Relaxed structures from a DFT study of gaseous Ru(NH2); name: amidoruthenium

They can include metastable forms and fragments. An ion may have rearranged or come apart. Learned potentials proposed many of the starting structures.

The neutral form of Ru(NH2) (2 H, 1 N and 1 Ru atoms, quartet), relaxed in ωB97X-D3(BJ):
4
pbc="F F F"
Ru -0.811 -1.111 1.018
N 0.091 0.123 -0.112
H 0.807 -0.13 -0.777
H -0.087 1.117 -0.129

The cation of Ru(NH2) (2 H, 1 N and 1 Ru atoms, charge +1, quintet), relaxed in ωB97X-D3(BJ):
4
pbc="F F F"
Ru -0.056 -0.232 -1.693
N 0.006 0.026 0.186
H 0.489 0.794 0.643
H -0.439 -0.587 0.864

The anion of Ru(NH2) (2 H, 1 N and 1 Ru atoms, charge -1, triplet), relaxed in ωB97X-D3(BJ):
4
pbc="F F F"
Ru -1.614 0.508 0.216
N 0.18 -0.252 0.079
H 0.928 0.242 0.557
H 0.507 -0.497 -0.852
